Relaxed crystal structures

Sc6IrTe2 (P-62m), relaxed in PBEsol:
{"group": "P-62m", "cell": {"a": 7.677, "c": 3.762}, "sites": [["Sc", "3g", 0.2429, 0, 0.5], ["Sc", "3f", 0.6108, 0, 0], ["Ir", "1a", 0, 0, 0], ["Te", "2d", "1/3", "2/3", 0.5]]}

ScIrSn (Pnma), relaxed in r2SCAN:
{"group": "Pnma", "cell": {"a": 6.812, "b": 4.551, "c": 7.541}, "sites": [["Sc", "4c", -0.0118, 0.25, 0.7105], ["Ir", "4c", 0.1593, 0.25, 0.0471], ["Sn", "4c", 0.7738, 0.25, 0.116]]}

ScIrGe (Ima2), relaxed in r2SCAN:
{"group": "Ima2", "cell": {"a": 7.67, "b": 11.506, "c": 6.668}, "sites": [["Sc", "4b", 0.25, 0.5011, 0.168], ["Sc", "4b", 0.25, 0.7783, 0.0206], ["Sc", "4b", 0.25, 0.1992, 0.0495], ["Ir", "4a", 0, 0, 0.003], ["Ir", "8c", 0.0226, 0.1228, 0.3716], ["Ge", "4b", 0.25, 0.9772, 0.2512], ["Ge", "8c", 0.0024, 0.1669, 0.7477]]}

Sc6IrAlSn (P-6), relaxed in r2SCAN:
{"group": "P-6", "cell": {"a": 7.969, "c": 3.603}, "sites": [["Sc", "3k", 0.245, -0.0029, 0.5], ["Sc", "3j", 0.6042, -0.0097, 0], ["Ir", "1a", 0, 0, 0], ["Al", "1d", "1/3", "2/3", 0.5], ["Sn", "1f", "2/3", "1/3", 0.5]]}
